Relaxed surfaces of Hf3BN2 (Immm)

Miller indices refer to the conventional cell with roughly a = 3.3 Å, b = 4.6 Å, c = 9.8 Å. A slab's termination, or an adsorbate's site, needn't be the most stable one. Unless it was free, the lattice is the bulk crystal's, which may come from another functional.

A (101) slab with CO added as an adsorbate (6 B, 1 C, 18 Hf, 12 N and 1 O atoms), relaxed in RPBE with the first 20 atoms held:
38
Lattice="2.3252 5.2288 0 -6.9757 5.2288 0 0 0 23.3738" pbc="T T F"
N -2.325 2.965 6.312
N -4.65 8.194 6.312
Hf 0 2.951 6.392
Hf -2.325 8.179 6.392
N 0 1.106 7.33
N -2.325 6.335 7.33
Hf -4.65 6.387 7.451
Hf 0 6.387 7.451
B -4.65 4.183 8.241
B 0 4.183 8.241
Hf -2.325 4.246 8.259
Hf -4.65 9.475 8.259
N -2.325 2.105 9.398
Hf 0 2.075 9.388
N -4.65 7.334 9.398
Hf -2.325 7.304 9.388
Hf -4.65 5.243 10.445
N -2.325 5.213 10.435
Hf 0 5.243 10.445
N -4.65 10.442 10.435
Hf -2.324 3.142 11.392
Hf -4.652 8.366 11.391
B 0 3.137 11.485
B -2.326 8.374 11.462
Hf 0 0.975 12.526
Hf -2.322 6.23 12.594
N -4.658 6.289 12.577
N 0.009 6.293 12.573
N -2.328 4.123 13.472
Hf -4.649 4.193 13.465
Hf 0.001 4.189 13.464
N -4.649 9.388 13.495
Hf -2.354 2.284 14.4
Hf -4.62 7.521 14.403
B -2.324 7.425 14.657
B 0 2.193 14.835
C -0.068 1.478 16.086
O -0.122 0.888 17.118

A (101) slab with CO added as an adsorbate (6 B, 1 C, 18 Hf, 12 N and 1 O atoms), relaxed in RPBE with the first 20 atoms held:
38
Lattice="2.3252 5.2288 0 -6.9757 5.2288 0 0 0 23.3738" pbc="T T F"
N -2.325 2.965 6.312
N -4.65 8.194 6.312
Hf 0 2.951 6.392
Hf -2.325 8.179 6.392
N 0 1.106 7.33
N -2.325 6.335 7.33
Hf -4.65 6.387 7.451
Hf 0 6.387 7.451
B -4.65 4.183 8.241
B 0 4.183 8.241
Hf -2.325 4.246 8.259
Hf -4.65 9.475 8.259
N -2.325 2.105 9.398
Hf 0 2.075 9.388
N -4.65 7.334 9.398
Hf -2.325 7.304 9.388
Hf -4.65 5.243 10.445
N -2.325 5.213 10.435
Hf 0 5.243 10.445
N -4.65 10.442 10.435
Hf -2.329 3.156 11.383
Hf -4.65 8.376 11.391
B 0 3.15 11.463
B -2.326 8.365 11.48
Hf -0.009 1.008 12.584
Hf -2.315 6.221 12.556
N -4.649 6.306 12.578
N -0.006 6.295 12.565
Hf -4.659 4.229 13.464
N -2.324 4.156 13.467
Hf 0.014 4.199 13.474
N -4.653 9.349 13.473
Hf -2.293 2.3 14.379
Hf -4.689 7.489 14.399
B -0.013 2.183 14.648
B -2.314 7.258 14.822
C -2.305 8.45 15.603
O -4.624 4.387 16.046

A (010) slab (5 B, 15 Hf and 10 N atoms), relaxed in r2SCAN:
30
Lattice="3.274 0 0 0 9.8231 0 0 0 24.2075" pbc="T T F"
B 1.637 4.912 7.391
N 1.637 1.574 7.529
N 1.637 8.249 7.529
Hf 0 0 7.608
Hf 0 3.21 7.607
Hf 0 6.614 7.607
N 0 3.279 9.746
N 0 6.544 9.746
B 0 0 9.792
Hf 1.637 4.912 9.81
Hf 1.637 1.645 9.878
Hf 1.637 8.179 9.878
Hf 0 0 12.104
N 1.637 1.615 12.104
Hf 0 3.279 12.104
B 1.637 4.912 12.104
Hf 0 6.544 12.104
N 1.637 8.208 12.104
Hf 1.637 1.645 14.33
Hf 1.637 8.179 14.33
B 0 0 14.416
Hf 1.637 4.912 14.398
N 0 3.279 14.461
N 0 6.544 14.461
Hf 0 0 16.6
Hf 0 3.21 16.6
Hf 0 6.614 16.6
N 1.637 1.574 16.679
N 1.637 8.249 16.679
B 1.637 4.912 16.816

A (103) slab (5 B, 15 Hf and 10 N atoms), relaxed in r2SCAN:
30
Lattice="4.6037 0 0 -2.3019 6.9456 0 0 0 24.2827" pbc="T T F"
B 0 4.652 7.404
N 0 0.002 7.576
Hf 0 2.262 7.597
N 2.302 2.288 7.553
Hf 2.302 4.621 7.61
Hf 2.302 0.036 7.669
B 0 2.318 9.818
N 2.302 4.626 9.774
N 0 6.935 9.795
Hf 2.302 2.314 9.889
Hf 0 4.62 9.862
Hf 2.302 6.933 9.858
B 0 0.001 12.141
Hf 2.302 0.001 12.141
N 0 4.635 12.124
Hf 2.302 4.61 12.122
Hf 0 2.337 12.16
N 2.302 2.312 12.158
Hf 0 0.014 14.425
Hf 2.302 2.327 14.421
Hf 0 4.633 14.394
N 2.302 0.012 14.488
N 0 2.321 14.509
B 2.302 4.629 14.465
Hf 0 6.912 16.614
Hf 0 2.326 16.673
N 0 4.659 16.73
Hf 2.302 4.685 16.686
N -2.302 6.945 16.707
B 2.302 2.296 16.879

A (105) slab (7 B, 21 Hf and 14 N atoms), relaxed in r2SCAN:
42
Lattice="4.6037 0 0 -2.3019 9.5456 0 0 0 26.2572" pbc="T T F"
Hf 0 1.875 7.531
N 2.301 1.886 7.608
B 0 4.03 7.984
Hf 2.302 3.978 8.209
N 2.302 6.191 8.727
Hf 0 6.193 8.838
N 0 8.354 9.236
Hf 2.301 8.302 9.272
Hf 2.302 1.011 9.571
B 0 1.118 9.644
N 2.302 3.408 10.292
Hf 0 3.35 10.355
N 0 5.607 10.876
Hf 2.301 5.601 10.939
Hf 0 7.883 11.539
B 2.302 7.87 11.453
N 2.302 0.546 11.984
Hf 0 0.575 11.991
N 0 2.784 12.522
Hf 2.302 2.763 12.51
Hf 0 5.054 13.129
B 2.302 5.054 13.129
N 0 7.324 13.735
Hf 2.302 7.346 13.748
N 0 0.017 14.273
Hf 0 9.534 14.266
Hf 0 2.226 14.718
B 2.302 2.239 14.804
Hf 2.302 4.508 15.319
N 0 4.502 15.382
Hf 0 6.759 15.902
N 2.302 6.7 15.965
B 0 8.991 16.613
Hf 2.302 9.098 16.686
N 0 1.754 17.021
Hf 2.302 1.807 16.986
Hf 0 3.916 17.419
N 2.302 3.917 17.53
Hf 2.302 6.131 18.048
B 0 6.078 18.273
N 2.303 8.223 18.649
Hf 0 8.234 18.726
